Relaxed structures from a DFT study of dicobalt hexacarbonyl tert-butylacetylene adsorbed on Si(100)-(2×1), with one OH and one H on each dimer, and every OH on the same side of the row

They can include metastable forms and reference structures, such as a clean host or a free molecule. Learned potentials proposed many of the starting structures, and made any amorphous part.

A slab (C12Co2H58O14Si112), relaxed in r2SCAN+rVV10 with the first 64 atoms held:
198
Lattice="15.3747 0 0 0 15.3747 0 0 0 35" pbc="T T F"
H 1.139 0 5.006
H 2.704 0 5.006
H 4.983 0 5.006
H 6.548 0 5.006
H 8.827 0 5.006
H 10.392 0 5.006
H 12.671 0 5.006
H 14.235 0 5.006
H 1.137 3.844 5
H 2.707 3.844 5
H 4.98 3.844 5
H 6.551 3.844 5
H 8.824 3.844 5
H 10.395 3.844 5
H 12.668 3.844 5
H 14.238 3.844 5
H 1.139 7.687 5.006
H 2.704 7.687 5.006
H 4.983 7.687 5.006
H 6.548 7.687 5.006
H 8.827 7.687 5.006
H 10.392 7.687 5.006
H 12.671 7.687 5.006
H 14.235 7.687 5.006
H 1.137 11.531 5
H 2.707 11.531 5
H 4.98 11.531 5
H 6.551 11.531 5
H 8.824 11.531 5
H 10.395 11.531 5
H 12.668 11.531 5
H 14.238 11.531 5
Si 0 0 5.928
Si 3.844 0 5.928
Si 7.687 0 5.928
Si 11.531 0 5.928
Si 0 3.844 5.928
Si 3.844 3.844 5.928
Si 7.687 3.844 5.928
Si 11.531 3.844 5.928
Si 0 7.687 5.928
Si 3.844 7.687 5.928
Si 7.687 7.687 5.928
Si 11.531 7.687 5.928
Si 0 11.531 5.928
Si 3.844 11.531 5.928
Si 7.687 11.531 5.928
Si 11.531 11.531 5.928
Si 0 1.922 7.287
Si 3.844 1.922 7.287
Si 7.687 1.922 7.287
Si 11.531 1.922 7.287
Si 0 5.766 7.287
Si 3.844 5.766 7.287
Si 7.687 5.766 7.287
Si 11.531 5.766 7.287
Si 0 9.609 7.287
Si 3.844 9.609 7.287
Si 7.687 9.609 7.287
Si 11.531 9.609 7.287
Si 0 13.453 7.287
Si 3.844 13.453 7.287
Si 7.687 13.453 7.287
Si 11.531 13.453 7.287
Si 1.925 1.956 8.646
Si 5.763 1.955 8.646
Si 9.611 1.956 8.644
Si 13.45 1.956 8.642
Si 1.929 5.737 8.647
Si 5.759 5.735 8.646
Si 9.615 5.733 8.643
Si 13.447 5.736 8.643
Si 1.924 9.64 8.645
Si 5.764 9.641 8.645
Si 9.611 9.639 8.642
Si 13.451 9.64 8.643
Si 1.929 13.424 8.645
Si 5.758 13.425 8.647
Si 9.615 13.423 8.642
Si 13.447 13.421 8.641
Si 1.934 0.003 9.925
Si 5.751 0.004 9.929
Si 9.62 0.003 9.919
Si 13.436 0.001 9.915
Si 1.934 7.69 9.929
Si 5.752 7.689 9.925
Si 9.619 7.685 9.92
Si 13.443 7.688 9.923
Si 1.933 3.845 10.085
Si 5.759 3.844 10.086
Si 9.615 3.844 10.083
Si 13.445 3.846 10.079
Si 1.93 11.53 10.079
Si 5.758 11.532 10.08
Si 9.619 11.53 10.074
Si 13.447 11.53 10.077
Si 7.687 7.65 11.215
Si -0.001 7.657 11.223
Si 7.69 15.347 11.215
Si 15.367 15.344 11.205
Si 3.841 0.013 11.281
Si 11.529 0.003 11.265
Si 3.844 7.697 11.276
Si 11.53 7.688 11.263
Si -0.001 3.845 11.46
Si 3.848 3.837 11.505
Si 7.688 3.84 11.47
Si 11.532 3.837 11.494
Si 0.001 11.524 11.459
Si 3.843 11.521 11.496
Si 7.692 11.524 11.453
Si 11.532 11.526 11.49
Si 7.68 1.801 12.678
Si 15.357 1.803 12.654
Si -0.001 5.852 12.73
Si 3.85 5.866 12.747
Si 7.686 5.853 12.732
Si 11.534 5.861 12.739
Si 7.684 9.488 12.659
Si 15.366 9.493 12.677
Si 3.844 13.544 12.741
Si 7.699 13.535 12.707
Si 11.532 13.547 12.739
Si 15.364 13.54 12.708
Si 3.841 1.832 12.802
Si 11.527 1.825 12.772
Si 3.841 9.519 12.791
Si 11.528 9.515 12.764
Si 1.852 1.218 13.943
Si 9.565 1.201 13.945
Si 13.48 1.211 13.95
Si 1.918 6.471 13.947
Si 9.607 6.475 13.943
Si 13.458 6.478 13.947
Si 9.566 8.896 13.934
Si 5.787 14.149 13.923
Si 1.903 14.171 13.92
Si 9.605 14.154 13.945
Si 13.46 14.163 13.942
Si 5.802 1.196 13.969
Si 5.774 6.485 13.956
Si 1.869 8.892 13.954
Si 5.807 8.91 13.956
Si 13.474 8.902 13.952
H 9.599 5.966 15.348
H 13.465 5.959 15.349
H 5.838 13.6 15.308
H 9.589 13.632 15.345
H 13.48 13.638 15.342
H 1.852 13.65 15.32
O 1.544 1.855 15.45
H 1.906 5.959 15.351
H 5.785 5.963 15.356
O 9.322 9.549 15.45
O 5.882 1.793 15.52
O 9.332 1.85 15.466
O 13.531 1.851 15.483
O 1.612 9.523 15.476
O 5.911 9.572 15.48
O 13.498 9.551 15.484
H 14.422 1.97 15.832
H 6.818 9.711 15.781
H 6.781 1.904 15.853
H 14.38 9.636 15.866
H 10.073 9.58 16.049
H 2.244 1.821 16.112
H 10.059 1.771 16.09
H 2.278 9.335 16.147
H 3.844 13.016 16.189
H 1.134 11.956 17.076
C 3.925 13.048 17.263
O 7.442 11.543 17.369
H 1.191 14.536 17.437
O 7.391 14.877 17.475
O 3.48 1.39 17.6
O 3.634 9.355 17.69
C 6.408 11.669 17.838
C 6.348 14.64 17.874
C 3.96 0.411 17.957
C 4.093 10.349 18.033
C 1.06 11.856 18.161
H 1.476 10.89 18.45
H 0.004 11.863 18.439
C 3.205 13.04 18.393
Co 4.78 11.866 18.54
C 1.107 14.333 18.507
Co 4.708 14.315 18.509
H 0.047 14.283 18.763
C 1.786 13.006 18.88
H 1.55 15.165 19.058
C 4.933 11.613 20.3
C 4.792 14.62 20.264
C 1.712 12.8 20.391
H 2.145 11.84 20.676
H 0.67 12.812 20.718
H 2.243 13.589 20.924
O 5.027 11.452 21.427
O 4.834 14.819 21.388

A slab (C12Co2H58O14Si112), relaxed in r2SCAN+rVV10 with the first 64 atoms held:
198
Lattice="15.3747 0 0 0 15.3747 0 0 0 35" pbc="T T F"
H 1.139 0 5.006
H 2.704 0 5.006
H 4.983 0 5.006
H 6.548 0 5.006
H 8.827 0 5.006
H 10.392 0 5.006
H 12.671 0 5.006
H 14.235 0 5.006
H 1.137 3.844 5
H 2.707 3.844 5
H 4.98 3.844 5
H 6.551 3.844 5
H 8.824 3.844 5
H 10.395 3.844 5
H 12.668 3.844 5
H 14.238 3.844 5
H 1.139 7.687 5.006
H 2.704 7.687 5.006
H 4.983 7.687 5.006
H 6.548 7.687 5.006
H 8.827 7.687 5.006
H 10.392 7.687 5.006
H 12.671 7.687 5.006
H 14.235 7.687 5.006
H 1.137 11.531 5
H 2.707 11.531 5
H 4.98 11.531 5
H 6.551 11.531 5
H 8.824 11.531 5
H 10.395 11.531 5
H 12.668 11.531 5
H 14.238 11.531 5
Si 0 0 5.928
Si 3.844 0 5.928
Si 7.687 0 5.928
Si 11.531 0 5.928
Si 0 3.844 5.928
Si 3.844 3.844 5.928
Si 7.687 3.844 5.928
Si 11.531 3.844 5.928
Si 0 7.687 5.928
Si 3.844 7.687 5.928
Si 7.687 7.687 5.928
Si 11.531 7.687 5.928
Si 0 11.531 5.928
Si 3.844 11.531 5.928
Si 7.687 11.531 5.928
Si 11.531 11.531 5.928
Si 0 1.922 7.287
Si 3.844 1.922 7.287
Si 7.687 1.922 7.287
Si 11.531 1.922 7.287
Si 0 5.766 7.287
Si 3.844 5.766 7.287
Si 7.687 5.766 7.287
Si 11.531 5.766 7.287
Si 0 9.609 7.287
Si 3.844 9.609 7.287
Si 7.687 9.609 7.287
Si 11.531 9.609 7.287
Si 0 13.453 7.287
Si 3.844 13.453 7.287
Si 7.687 13.453 7.287
Si 11.531 13.453 7.287
Si 1.922 1.953 8.643
Si 5.766 1.952 8.643
Si 9.61 1.953 8.644
Si 13.452 1.953 8.644
Si 1.924 5.738 8.644
Si 5.764 5.738 8.643
Si 9.611 5.735 8.643
Si 13.451 5.735 8.644
Si 1.922 9.643 8.645
Si 5.765 9.643 8.646
Si 9.61 9.642 8.645
Si 13.452 9.643 8.645
Si 1.923 13.421 8.645
Si 5.765 13.419 8.645
Si 9.61 13.421 8.644
Si 13.452 13.423 8.646
Si 1.918 0 9.922
Si 9.611 -0.001 9.923
Si 13.452 0.001 9.926
Si 1.925 7.692 9.925
Si 5.758 7.691 9.925
Si 9.612 7.687 9.922
Si 13.445 7.689 9.921
Si 5.766 15.373 9.921
Si 1.92 3.845 10.075
Si 5.769 3.845 10.074
Si 9.613 3.844 10.079
Si 13.451 3.843 10.078
Si 1.927 11.531 10.086
Si 5.762 11.531 10.087
Si 9.612 11.531 10.083
Si 13.453 11.533 10.084
Si 7.686 7.665 11.232
Si 15.37 7.669 11.231
Si 3.843 15.356 11.236
Si 7.689 15.356 11.24
Si 11.531 15.363 11.247
Si 15.373 15.361 11.247
Si 3.841 7.691 11.258
Si 11.528 7.679 11.253
Si 3.846 3.841 11.465
Si 7.691 3.837 11.472
Si 11.533 3.839 11.481
Si 15.373 3.836 11.472
Si 0.003 11.532 11.48
Si 3.844 11.521 11.496
Si 7.688 11.527 11.477
Si 11.533 11.526 11.487
Si 3.841 1.818 12.701
Si 7.688 1.814 12.713
Si 11.53 1.817 12.729
Si 15.369 1.818 12.723
Si 3.842 5.854 12.721
Si 7.688 5.851 12.727
Si 11.532 5.856 12.737
Si 15.366 5.852 12.72
Si 7.68 9.493 12.701
Si 11.526 9.506 12.742
Si 15.366 9.498 12.703
Si 0.005 13.548 12.742
Si 3.844 13.548 12.738
Si 7.689 13.543 12.737
Si 11.535 13.547 12.738
Si 3.836 9.506 12.769
Si 1.922 1.228 13.938
Si 5.756 1.213 13.924
Si 9.599 1.214 13.95
Si 1.915 6.461 13.924
Si 5.764 6.468 13.931
Si 9.607 6.47 13.944
Si 13.456 6.472 13.947
Si 9.585 8.893 13.945
Si 5.768 14.166 13.946
Si 9.612 14.165 13.948
Si 13.447 1.215 13.96
Si 1.884 8.883 13.958
Si 5.779 8.893 13.964
Si 13.456 8.895 13.951
Si 1.927 14.177 13.953
Si 13.457 14.166 13.951
H 1.91 5.915 15.314
H 5.754 5.916 15.321
H 9.597 5.955 15.348
H 13.462 5.952 15.347
O 1.829 1.919 15.448
O 5.646 1.892 15.443
H 9.609 13.649 15.351
H 13.454 13.646 15.353
H 1.929 13.666 15.357
H 5.766 13.662 15.352
O 9.487 1.867 15.479
O 13.333 1.864 15.488
O 1.689 9.505 15.489
O 5.784 9.527 15.5
O 9.431 9.539 15.475
O 13.41 9.541 15.484
H 6.654 9.646 15.894
H 14.265 9.627 15.919
H 6.453 1.885 15.967
H 10.313 1.921 15.972
H 14.146 1.92 16.001
H 2.639 1.965 15.97
H 10.236 9.591 15.999
H 2.407 9.328 16.107
H 4.019 3.85 16.189
H 6.953 3.936 16.83
O 3.519 7.676 17.137
C 3.947 3.961 17.261
H 6.193 6.307 17.405
O 0.203 4.82 17.502
C 3.312 6.674 17.654
C 7.076 3.723 17.894
C 1.273 4.958 17.874
O 5.044 0.433 18.136
H 6.907 2.658 18.07
H 8.109 3.945 18.169
O 0.753 1.724 18.336
C 4.706 4.241 18.331
C 4.421 1.367 18.353
C 1.814 2.132 18.442
Co 2.961 5.154 18.432
C 6.386 6.061 18.45
Co 3.456 2.778 18.738
C 6.115 4.576 18.737
H 7.433 6.284 18.664
H 5.764 6.699 19.079
C 2.911 5.667 20.139
C 6.352 4.305 20.222
H 6.255 3.242 20.447
C 3.539 2.741 20.518
H 7.359 4.621 20.5
H 5.641 4.855 20.841
O 2.903 6.001 21.231
O 3.579 2.715 21.659

A slab (C12Co2H58O14Si112), relaxed in r2SCAN+rVV10 with the first 64 atoms held:
198
Lattice="15.3747 0 0 0 15.3747 0 0 0 35" pbc="T T F"
H 1.139 0 5.006
H 2.704 0 5.006
H 4.983 0 5.006
H 6.548 0 5.006
H 8.827 0 5.006
H 10.392 0 5.006
H 12.671 0 5.006
H 14.235 0 5.006
H 1.137 3.844 5
H 2.707 3.844 5
H 4.98 3.844 5
H 6.551 3.844 5
H 8.824 3.844 5
H 10.395 3.844 5
H 12.668 3.844 5
H 14.238 3.844 5
H 1.139 7.687 5.006
H 2.704 7.687 5.006
H 4.983 7.687 5.006
H 6.548 7.687 5.006
H 8.827 7.687 5.006
H 10.392 7.687 5.006
H 12.671 7.687 5.006
H 14.235 7.687 5.006
H 1.137 11.531 5
H 2.707 11.531 5
H 4.98 11.531 5
H 6.551 11.531 5
H 8.824 11.531 5
H 10.395 11.531 5
H 12.668 11.531 5
H 14.238 11.531 5
Si 0 0 5.928
Si 3.844 0 5.928
Si 7.687 0 5.928
Si 11.531 0 5.928
Si 0 3.844 5.928
Si 3.844 3.844 5.928
Si 7.687 3.844 5.928
Si 11.531 3.844 5.928
Si 0 7.687 5.928
Si 3.844 7.687 5.928
Si 7.687 7.687 5.928
Si 11.531 7.687 5.928
Si 0 11.531 5.928
Si 3.844 11.531 5.928
Si 7.687 11.531 5.928
Si 11.531 11.531 5.928
Si 0 1.922 7.287
Si 3.844 1.922 7.287
Si 7.687 1.922 7.287
Si 11.531 1.922 7.287
Si 0 5.766 7.287
Si 3.844 5.766 7.287
Si 7.687 5.766 7.287
Si 11.531 5.766 7.287
Si 0 9.609 7.287
Si 3.844 9.609 7.287
Si 7.687 9.609 7.287
Si 11.531 9.609 7.287
Si 0 13.453 7.287
Si 3.844 13.453 7.287
Si 7.687 13.453 7.287
Si 11.531 13.453 7.287
Si 1.92 1.953 8.643
Si 5.767 1.953 8.645
Si 9.607 1.954 8.644
Si 13.455 1.952 8.643
Si 1.916 5.733 8.641
Si 5.772 5.736 8.646
Si 9.602 5.738 8.646
Si 13.458 5.736 8.643
Si 1.92 9.643 8.642
Si 5.768 9.643 8.646
Si 9.607 9.642 8.646
Si 13.455 9.643 8.644
Si 1.916 13.423 8.642
Si 5.772 13.424 8.648
Si 9.603 13.421 8.646
Si 13.458 13.419 8.643
Si 1.913 0 9.923
Si 5.777 0.003 9.929
Si 9.596 0.001 9.924
Si 1.905 7.687 9.915
Si 5.778 7.69 9.925
Si 9.595 7.691 9.93
Si 13.463 7.69 9.921
Si 13.464 15.372 9.92
Si 1.916 3.843 10.078
Si 5.773 3.843 10.08
Si 9.601 3.844 10.08
Si 13.463 3.843 10.074
Si 1.914 11.533 10.078
Si 5.776 11.532 10.085
Si 9.604 11.53 10.085
Si 13.458 11.531 10.084
Si 3.836 7.655 11.206
Si 11.532 7.661 11.219
Si 3.842 15.345 11.224
Si 11.531 15.336 11.214
Si -0.001 0.001 11.263
Si 7.689 0.009 11.275
Si 7.684 7.699 11.28
Si 15.373 7.689 11.265
Si 0.002 3.838 11.49
Si 3.845 3.837 11.461
Si 7.686 3.833 11.497
Si 11.536 3.837 11.453
Si 0.001 11.524 11.494
Si 3.842 11.532 11.459
Si 7.692 11.524 11.504
Si 11.531 11.526 11.472
Si 3.836 1.805 12.678
Si 11.529 1.8 12.656
Si 11.541 5.847 12.71
Si 0.001 5.859 12.739
Si 3.834 5.853 12.711
Si 7.686 5.857 12.742
Si 3.825 9.49 12.653
Si 11.522 9.488 12.684
Si 0.003 13.548 12.739
Si 3.842 13.538 12.729
Si 11.53 13.54 12.731
Si 7.695 13.551 12.745
Si 7.686 1.83 12.79
Si 15.372 1.827 12.764
Si 7.683 9.518 12.8
Si 15.37 9.512 12.771
Si 13.409 1.208 13.932
Si 1.928 6.476 13.943
Si 5.747 6.486 13.924
Si 9.629 6.461 13.926
Si 13.448 6.466 13.946
Si 1.948 8.899 13.949
Si 5.694 8.908 13.942
Si 13.41 8.888 13.947
Si 1.927 14.164 13.947
Si 5.763 14.154 13.944
Si 13.451 14.162 13.942
Si 1.943 1.214 13.953
Si 5.715 1.199 13.951
Si 9.652 1.221 13.954
Si 9.641 8.882 13.972
Si 9.618 14.171 13.955
H 9.674 5.915 15.313
H 13.433 5.944 15.346
H 1.948 5.952 15.343
H 5.7 5.97 15.326
H 1.934 13.645 15.348
H 5.751 13.645 15.349
H 13.442 13.653 15.348
O 13.163 1.862 15.447
O 5.386 9.547 15.447
H 9.629 13.65 15.355
O 5.463 1.823 15.478
O 1.964 1.862 15.485
O 9.762 1.883 15.478
O 2 9.539 15.481
O 9.706 9.475 15.524
O 13.186 9.535 15.469
H 10.67 2.022 15.775
H 2.893 9.659 15.829
H 2.844 1.945 15.87
H 10.601 9.582 15.871
H 13.912 1.893 16.049
H 6.123 1.612 16.148
H 6.075 9.488 16.117
H 13.92 9.465 16.086
H 7.69 5.221 16.189
H 4.957 4.187 17.005
C 7.754 5.247 17.265
O 11.292 3.803 17.41
H 4.999 6.744 17.476
O 11.187 7.134 17.544
O 7.255 8.96 17.613
O 7.507 1.55 17.678
C 10.25 3.908 17.867
C 10.142 6.876 17.926
C 7.952 2.548 18.029
C 7.738 7.983 17.971
C 4.881 4.037 18.083
H 5.305 3.062 18.327
H 3.824 4.02 18.358
C 7.017 5.221 18.384
Co 8.609 4.074 18.549
C 4.91 6.497 18.536
Co 8.497 6.521 18.53
H 3.849 6.43 18.783
C 5.594 5.158 18.856
H 5.346 7.306 19.123
C 8.745 3.816 20.31
C 8.537 6.819 20.288
C 5.509 4.887 20.356
H 5.939 3.916 20.603
H 4.465 4.887 20.676
H 6.038 5.652 20.927
O 8.827 3.653 21.437
O 8.547 7.014 21.413

A slab (C12Co2H58O14Si112), relaxed in r2SCAN+rVV10 with the first 64 atoms held:
198
Lattice="15.3747 0 0 0 15.3747 0 0 0 35" pbc="T T F"
H 1.139 0 5.006
H 2.704 0 5.006
H 4.983 0 5.006
H 6.548 0 5.006
H 8.827 0 5.006
H 10.392 0 5.006
H 12.671 0 5.006
H 14.235 0 5.006
H 1.137 3.844 5
H 2.707 3.844 5
H 4.98 3.844 5
H 6.551 3.844 5
H 8.824 3.844 5
H 10.395 3.844 5
H 12.668 3.844 5
H 14.238 3.844 5
H 1.139 7.687 5.006
H 2.704 7.687 5.006
H 4.983 7.687 5.006
H 6.548 7.687 5.006
H 8.827 7.687 5.006
H 10.392 7.687 5.006
H 12.671 7.687 5.006
H 14.235 7.687 5.006
H 1.137 11.531 5
H 2.707 11.531 5
H 4.98 11.531 5
H 6.551 11.531 5
H 8.824 11.531 5
H 10.395 11.531 5
H 12.668 11.531 5
H 14.238 11.531 5
Si 0 0 5.928
Si 3.844 0 5.928
Si 7.687 0 5.928
Si 11.531 0 5.928
Si 0 3.844 5.928
Si 3.844 3.844 5.928
Si 7.687 3.844 5.928
Si 11.531 3.844 5.928
Si 0 7.687 5.928
Si 3.844 7.687 5.928
Si 7.687 7.687 5.928
Si 11.531 7.687 5.928
Si 0 11.531 5.928
Si 3.844 11.531 5.928
Si 7.687 11.531 5.928
Si 11.531 11.531 5.928
Si 0 1.922 7.287
Si 3.844 1.922 7.287
Si 7.687 1.922 7.287
Si 11.531 1.922 7.287
Si 0 5.766 7.287
Si 3.844 5.766 7.287
Si 7.687 5.766 7.287
Si 11.531 5.766 7.287
Si 0 9.609 7.287
Si 3.844 9.609 7.287
Si 7.687 9.609 7.287
Si 11.531 9.609 7.287
Si 0 13.453 7.287
Si 3.844 13.453 7.287
Si 7.687 13.453 7.287
Si 11.531 13.453 7.287
Si 1.921 1.954 8.644
Si 5.766 1.955 8.644
Si 9.609 1.956 8.646
Si 13.453 1.956 8.645
Si 1.921 5.735 8.644
Si 5.766 5.737 8.644
Si 9.609 5.734 8.646
Si 13.452 5.734 8.645
Si 1.923 9.639 8.644
Si 5.765 9.64 8.645
Si 9.609 9.641 8.644
Si 13.452 9.641 8.644
Si 1.918 13.42 8.641
Si 5.769 13.419 8.641
Si 9.607 13.426 8.646
Si 13.455 13.426 8.646
Si 9.604 0.005 9.928
Si 13.457 0.006 9.928
Si 1.923 7.687 9.924
Si 5.76 7.688 9.926
Si 9.609 7.688 9.924
Si 13.446 7.687 9.921
Si 1.909 15.373 9.918
Si 5.777 15.372 9.915
Si 1.916 3.845 10.081
Si 5.772 3.847 10.079
Si 9.608 3.843 10.086
Si 13.457 3.844 10.085
Si 1.924 11.53 10.078
Si 5.766 11.53 10.081
Si 9.61 11.532 10.079
Si 13.451 11.533 10.078
Si 7.685 7.672 11.24
Si 11.528 7.676 11.25
Si 15.37 7.667 11.234
Si 3.845 15.337 11.207
Si 11.53 15.357 11.239
Si 7.685 0.001 11.26
Si 15.373 0.006 11.262
Si 3.84 7.674 11.253
Si -0.001 3.833 11.494
Si 3.846 3.849 11.463
Si 7.688 3.837 11.491
Si 11.534 3.84 11.48
Si 0.002 11.528 11.47
Si 3.845 11.52 11.479
Si 7.689 11.528 11.476
Si 11.53 11.523 11.479
Si 3.843 1.8 12.647
Si 11.528 1.811 12.712
Si -0.001 5.858 12.733
Si 3.844 5.855 12.741
Si 7.687 5.86 12.735
Si 11.532 5.857 12.738
Si 3.836 9.504 12.738
Si 7.68 9.502 12.713
Si 11.524 9.505 12.733
Si 15.364 9.5 12.701
Si -0.001 13.543 12.725
Si 3.847 13.54 12.724
Si 7.695 13.545 12.732
Si 11.53 13.54 12.73
Si 7.68 1.825 12.764
Si 15.37 1.824 12.774
Si 1.962 1.226 13.936
Si 5.716 1.211 13.935
Si 1.919 6.476 13.949
Si 9.609 6.475 13.947
Si 13.455 6.478 13.947
Si 1.893 8.899 13.942
Si 9.59 8.898 13.949
Si 13.451 8.901 13.947
Si 13.454 14.144 13.943
Si 1.922 14.173 13.922
Si 5.771 14.159 13.936
Si 9.618 1.21 13.962
Si 13.421 1.188 13.968
Si 5.767 6.477 13.951
Si 5.763 8.901 13.954
Si 9.614 14.161 13.95
H 13.457 5.963 15.35
H 1.922 13.638 15.315
H 5.774 13.632 15.337
H 9.612 13.636 15.349
H 13.452 13.62 15.343
O 5.44 1.865 15.445
H 1.914 5.962 15.352
H 5.769 5.958 15.352
H 9.606 5.96 15.35
O 13.233 1.787 15.51
O 2.064 1.887 15.46
O 9.584 1.851 15.495
O 9.454 9.549 15.476
O 1.74 9.56 15.465
O 5.695 9.559 15.483
O 13.389 9.555 15.477
H 2.965 2.095 15.738
H 10.439 1.926 15.931
H 6.539 9.634 15.942
H 14.235 9.626 15.932
H 10.262 9.593 15.996
H 2.557 9.706 15.953
H 13.911 1.531 16.144
H 6.181 1.964 16.051
H 3.864 14.792 16.329
H 3.569 11.698 16.464
H 1.227 12.527 17.038
O 0.083 0.144 17.166
C 3.701 14.632 17.383
C 3.728 11.423 17.509
H 3.464 10.371 17.656
H 4.792 11.514 17.723
C 1.06 0.111 17.764
H 1.101 11.121 18.099
C 1.4 12.17 18.054
O 7.017 12.933 18.243
O 6.333 1.843 18.333
C 3.317 13.721 18.288
O 3.187 2.944 18.371
C 2.88 12.294 18.449
C 2.924 1.842 18.518
C 6.157 13.641 18.507
C 5.745 0.895 18.589
Co 2.544 0.109 18.687
H 0.767 12.739 18.738
Co 4.874 14.754 18.924
C 3.057 11.818 19.891
H 2.678 10.8 19.996
H 4.11 11.822 20.177
C 1.915 15.223 20.337
H 2.51 12.457 20.586
C 4.835 14.542 20.693
O 1.494 15.04 21.383
O 4.798 14.411 21.827

A slab (H48O8Si112), relaxed in r2SCAN+rVV10 with the first 64 atoms held:
168
Lattice="15.3747 0 0 0 15.3747 0 0 0 28" pbc="T T F"
H 1.139 0 5.006
H 2.704 0 5.006
H 4.983 0 5.006
H 6.548 0 5.006
H 8.827 0 5.006
H 10.392 0 5.006
H 12.671 0 5.006
H 14.235 0 5.006
H 1.137 3.844 5
H 2.707 3.844 5
H 4.98 3.844 5
H 6.551 3.844 5
H 8.824 3.844 5
H 10.395 3.844 5
H 12.668 3.844 5
H 14.238 3.844 5
H 1.139 7.687 5.006
H 2.704 7.687 5.006
H 4.983 7.687 5.006
H 6.548 7.687 5.006
H 8.827 7.687 5.006
H 10.392 7.687 5.006
H 12.671 7.687 5.006
H 14.235 7.687 5.006
H 1.137 11.531 5
H 2.707 11.531 5
H 4.98 11.531 5
H 6.551 11.531 5
H 8.824 11.531 5
H 10.395 11.531 5
H 12.668 11.531 5
H 14.238 11.531 5
Si 0 0 5.928
Si 3.844 0 5.928
Si 7.687 0 5.928
Si 11.531 0 5.928
Si 0 3.844 5.928
Si 3.844 3.844 5.928
Si 7.687 3.844 5.928
Si 11.531 3.844 5.928
Si 0 7.687 5.928
Si 3.844 7.687 5.928
Si 7.687 7.687 5.928
Si 11.531 7.687 5.928
Si 0 11.531 5.928
Si 3.844 11.531 5.928
Si 7.687 11.531 5.928
Si 11.531 11.531 5.928
Si 0 1.922 7.287
Si 3.844 1.922 7.287
Si 7.687 1.922 7.287
Si 11.531 1.922 7.287
Si 0 5.766 7.287
Si 3.844 5.766 7.287
Si 7.687 5.766 7.287
Si 11.531 5.766 7.287
Si 0 9.609 7.287
Si 3.844 9.609 7.287
Si 7.687 9.609 7.287
Si 11.531 9.609 7.287
Si 0 13.453 7.287
Si 3.844 13.453 7.287
Si 7.687 13.453 7.287
Si 11.531 13.453 7.287
Si 1.922 1.954 8.644
Si 5.766 1.954 8.645
Si 9.609 1.954 8.644
Si 13.453 1.954 8.644
Si 1.921 5.735 8.644
Si 5.766 5.735 8.644
Si 9.609 5.735 8.644
Si 13.453 5.735 8.644
Si 1.922 9.641 8.644
Si 5.766 9.641 8.645
Si 9.609 9.641 8.644
Si 13.453 9.642 8.644
Si 1.921 13.423 8.644
Si 5.766 13.423 8.644
Si 9.609 13.423 8.644
Si 13.453 13.423 8.644
Si 1.92 0.001 9.923
Si 5.765 0.001 9.923
Si 9.607 0.001 9.923
Si 13.452 0.001 9.923
Si 1.92 7.689 9.923
Si 5.765 7.688 9.923
Si 9.607 7.688 9.923
Si 13.452 7.689 9.923
Si 1.923 3.844 10.08
Si 5.767 3.845 10.081
Si 9.61 3.844 10.08
Si 13.454 3.844 10.081
Si 1.923 11.532 10.08
Si 5.767 11.532 10.081
Si 9.61 11.532 10.08
Si 13.454 11.532 10.081
Si 3.842 7.673 11.242
Si 7.686 7.674 11.244
Si 11.529 7.672 11.241
Si 15.373 7.675 11.245
Si 3.842 15.359 11.241
Si 7.686 15.362 11.245
Si 11.529 15.36 11.241
Si 15.373 15.362 11.245
Si 0.001 3.839 11.479
Si 3.845 3.84 11.478
Si 7.689 3.839 11.48
Si 11.532 3.84 11.477
Si 0.002 11.527 11.48
Si 3.845 11.527 11.478
Si 7.689 11.527 11.479
Si 11.532 11.527 11.477
Si 3.838 1.815 12.718
Si 7.682 1.816 12.726
Si 11.524 1.815 12.718
Si 15.369 1.817 12.726
Si 0.001 5.857 12.733
Si 3.845 5.856 12.733
Si 7.689 5.857 12.734
Si 11.532 5.856 12.732
Si 3.837 9.502 12.719
Si 7.682 9.504 12.724
Si 11.525 9.502 12.718
Si 15.369 9.504 12.726
Si 0.001 13.544 12.734
Si 3.845 13.543 12.732
Si 7.689 13.544 12.733
Si 11.532 13.543 12.732
Si 1.915 1.211 13.948
Si 5.752 1.209 13.947
Si 9.602 1.209 13.948
Si 13.44 1.21 13.946
Si 1.924 6.474 13.944
Si 5.767 6.475 13.944
Si 9.611 6.475 13.944
Si 13.454 6.474 13.944
Si 1.914 8.897 13.948
Si 5.754 8.898 13.946
Si 9.601 8.898 13.947
Si 13.44 8.897 13.947
Si 1.924 14.162 13.944
Si 5.767 14.161 13.943
Si 9.611 14.161 13.944
Si 13.454 14.162 13.944
H 1.923 5.957 15.346
H 5.766 5.96 15.347
H 9.611 5.958 15.347
H 13.453 5.959 15.347
H 1.924 13.646 15.347
H 5.765 13.645 15.346
H 9.611 13.645 15.346
H 13.452 13.647 15.347
O 1.824 1.86 15.479
O 5.639 1.856 15.478
O 9.51 1.855 15.481
O 13.328 1.859 15.477
O 1.82 9.542 15.481
O 5.645 9.548 15.477
O 9.509 9.547 15.479
O 13.327 9.545 15.477
H 2.658 1.925 15.956
H 6.462 1.911 15.974
H 10.342 1.917 15.96
H 14.151 1.918 15.971
H 2.652 9.604 15.961
H 6.471 9.61 15.967
H 10.341 9.613 15.957
H 14.149 9.601 15.974

The free adsorbate (C12Co2H10O6), relaxed in r2SCAN+rVV10:
30
C12Co2H10O6
C -2.241 -1.19 -0.574
C -1.508 -0.055 0.157
C -2.189 1.28 -0.181
C -1.571 -0.293 1.664
C -0.093 -0.005 -0.338
C 0.63 0.02 -1.468
Co 1.479 -1.177 -0.199
C 1.672 -1.406 1.557
O 1.794 -1.542 2.684
C 3.094 -1.407 -0.929
O 4.112 -1.556 -1.422
C 0.783 -2.717 -0.648
O 0.357 -3.735 -0.951
Co 1.398 1.267 -0.192
C 0.673 2.735 -0.808
O 0.218 3.693 -1.236
C 1.419 1.602 1.56
O 1.422 1.827 2.68
C 3.063 1.551 -0.766
O 4.125 1.73 -1.144
H -3.292 -1.195 -0.279
H -1.817 -2.161 -0.321
H -2.188 -1.059 -1.656
H -2.126 1.496 -1.249
H -3.243 1.231 0.098
H -1.729 2.103 0.367
H -1.126 -1.254 1.926
H -1.042 0.49 2.211
H -2.61 -0.296 1.999
H 0.536 0.022 -2.543
